Relaxed structures: Fm-3m YSe(100) on Fm-3m Cu(100)

5 cells of YSe(100) on 13 of Cu(100), with [031] along [015]; the film is strained by +0.2% and +0.2% in the plane and +0.2% along its normal. The learned potential PET-MAD placed the film on the substrate, for up to three pairs of terminations. DFT then relaxed up to 6 Å on each side of the interface, with the rest of the substrate held and the rest of the film rigid, and the same atoms of each slab alone.

The interface (91 Cu, 25 Se and 25 Y atoms), relaxed in r2SCAN+rVV10:
141
Lattice="-7.5718 -5.0479 0 5.0479 -7.5718 0 0 0 38.4" pbc="T T F"
Cu -2.524 -10.097 6.682
Cu 0 -10.097 6.682
Cu -5.048 -7.573 6.682
Cu -2.524 -7.573 6.682
Cu 0 -7.573 6.682
Cu 2.524 -7.573 6.682
Cu -5.048 -5.049 6.682
Cu -2.524 -5.049 6.682
Cu 0 -5.049 6.682
Cu 2.524 -5.049 6.682
Cu -2.524 -2.525 6.682
Cu 0 -2.525 6.682
Cu 0 -0.001 6.682
Cu -1.263 -11.359 8.4
Cu -3.787 -8.835 8.4
Cu -1.263 -8.835 8.4
Cu 1.261 -8.835 8.4
Cu -6.31 -6.311 8.4
Cu -3.787 -6.311 8.4
Cu -1.263 -6.311 8.4
Cu 1.261 -6.311 8.4
Cu 3.785 -6.311 8.4
Cu -3.787 -3.787 8.4
Cu -1.263 -3.787 8.4
Cu 1.261 -3.787 8.4
Cu -1.263 -1.263 8.4
Cu -2.523 -10.095 10.178
Cu 0.001 -10.095 10.178
Cu -5.047 -7.571 10.178
Cu -2.523 -7.571 10.178
Cu 0.001 -7.571 10.178
Cu 2.525 -7.571 10.178
Cu -7.571 -5.047 10.178
Cu -5.047 -5.047 10.178
Cu -2.523 -5.047 10.178
Cu 0.001 -5.047 10.178
Cu 2.525 -5.047 10.178
Cu -2.523 -2.523 10.178
Cu 0.001 -2.523 10.178
Cu -1.262 -11.358 11.932
Cu -3.786 -8.834 11.932
Cu -1.262 -8.834 11.932
Cu 1.262 -8.834 11.932
Cu -6.31 -6.31 11.932
Cu -3.786 -6.31 11.932
Cu -1.262 -6.31 11.932
Cu 1.262 -6.31 11.932
Cu 3.786 -6.31 11.932
Cu -3.786 -3.786 11.932
Cu -1.262 -3.786 11.932
Cu 1.262 -3.786 11.932
Cu -1.262 -1.262 11.932
Cu -2.523 -10.099 13.712
Cu -0.008 -10.093 13.712
Cu -5.05 -7.58 13.712
Cu -2.528 -7.569 13.708
Cu 0.008 -7.574 13.711
Cu 2.523 -7.569 13.712
Cu 5.045 -7.572 13.712
Cu -0.002 -5.052 13.708
Cu -5.045 -5.044 13.708
Cu -2.524 -5.048 13.719
Cu 2.527 -5.047 13.712
Cu -2.52 -2.527 13.708
Cu 0.003 -2.516 13.712
Cu -1.261 -11.37 15.491
Cu -3.774 -8.833 15.491
Cu -1.282 -8.818 15.47
Cu 1.282 -8.849 15.47
Cu -6.295 -6.29 15.47
Cu -3.801 -6.32 15.478
Cu -1.252 -6.325 15.477
Cu 1.262 -6.298 15.491
Cu 3.786 -6.31 15.473
Cu -3.796 -3.771 15.477
Cu -1.247 -3.776 15.477
Cu 1.246 -3.806 15.47
Cu -1.274 -1.262 15.491
Cu -2.523 -5.048 17.082
Cu -2.525 -10.079 17.223
Cu -0.005 -10.073 17.175
Cu -5.071 -7.577 17.174
Cu 0.005 -7.595 17.173
Cu 2.525 -7.589 17.224
Cu -7.555 -5.046 17.224
Cu 2.508 -5.049 17.224
Cu 0.023 -2.518 17.174
Cu -0.03 -5.085 17.349
Cu -2.487 -2.555 17.349
Cu -2.561 -7.541 17.351
Cu -5.016 -5.011 17.35
Y -1.039 -10.614 19.737
Y -4.537 -8.601 19.738
Y 1.023 -7.051 19.736
Y -2.532 -5.046 19.725
Y -0.528 -1.492 19.735
Se -1.777 -7.816 19.999
Se 3.777 -6.308 19.977
Se -5.301 -5.801 19.999
Se 0.238 -4.292 19.999
Se -3.287 -2.277 19.999
Se -1.018 -10.599 22.777
Se -4.552 -8.58 22.777
Y -1.774 -7.828 22.818
Se 1.001 -7.066 22.777
Y 3.778 -6.309 22.8
Y -5.314 -5.805 22.819
Se -2.532 -5.047 22.778
Y 0.25 -4.288 22.818
Y -3.29 -2.265 22.818
Se -0.512 -1.513 22.776
Y -1.018 -10.599 25.713
Y -4.552 -8.58 25.713
Se -1.776 -7.823 25.713
Y 1.001 -7.066 25.713
Se 3.777 -6.309 25.713
Se -5.309 -5.804 25.713
Y -2.533 -5.047 25.713
Se 0.244 -4.289 25.713
Se -3.29 -2.27 25.713
Y -0.514 -1.513 25.713
Se -1.019 -10.599 28.503
Se -4.553 -8.58 28.503
Se 1 -7.066 28.503
Se -2.533 -5.046 28.503
Se -0.514 -1.513 28.503
Y -1.777 -7.824 28.648
Y 3.776 -6.31 28.648
Y -5.31 -5.805 28.648
Y 0.242 -4.291 28.648
Y -3.291 -2.272 28.648
Y -1.021 -10.598 31.224
Y -4.555 -8.579 31.224
Y 0.998 -7.064 31.224
Y -2.535 -5.045 31.224
Y -0.516 -1.512 31.224
Se -1.777 -7.822 31.619
Se 3.776 -6.307 31.619
Se -5.311 -5.802 31.619
Se 0.242 -4.288 31.619
Se -3.291 -2.269 31.619

The strained slab of Fm-3m YSe(100) alone (25 Se and 25 Y atoms), relaxed in r2SCAN+rVV10:
50
Lattice="-7.5718 -5.0479 0 5.0479 -7.5718 0 0 0 25.6" pbc="T T F"
Se -1.771 -7.82 6.8
Se 3.782 -6.306 6.8
Se -5.304 -5.801 6.8
Se 0.248 -4.287 6.8
Se -3.285 -2.267 6.8
Y -1.014 -10.597 7.274
Y -4.547 -8.577 7.274
Y 1.006 -7.063 7.274
Y -2.528 -5.044 7.274
Y -0.509 -1.51 7.274
Y -1.77 -7.821 9.776
Y 3.783 -6.307 9.776
Y -5.303 -5.802 9.776
Y 0.249 -4.287 9.776
Y -3.284 -2.268 9.776
Se -1.013 -10.597 10.01
Se -4.546 -8.578 10.01
Se 1.006 -7.064 10.01
Se -2.527 -5.045 10.01
Se -0.508 -1.511 10.01
Y -1.012 -10.597 12.806
Y -4.545 -8.578 12.806
Se -1.769 -7.821 12.806
Y 1.008 -7.064 12.806
Se 3.784 -6.306 12.806
Se -5.302 -5.801 12.806
Y -2.526 -5.044 12.806
Se 0.25 -4.287 12.806
Se -3.283 -2.268 12.806
Y -0.507 -1.511 12.806
Se -1.012 -10.597 15.597
Se -4.546 -8.578 15.597
Se 1.007 -7.063 15.597
Se -2.527 -5.044 15.597
Se -0.508 -1.511 15.597
Y -1.77 -7.822 15.742
Y 3.783 -6.308 15.742
Y -5.304 -5.803 15.742
Y 0.249 -4.289 15.742
Y -3.284 -2.269 15.742
Y -1.014 -10.596 18.318
Y -4.548 -8.576 18.318
Y 1.005 -7.062 18.318
Y -2.529 -5.043 18.318
Y -0.51 -1.51 18.318
Se -1.77 -7.819 18.712
Se 3.782 -6.305 18.712
Se -5.304 -5.8 18.712
Se 0.249 -4.286 18.712
Se -3.285 -2.267 18.712
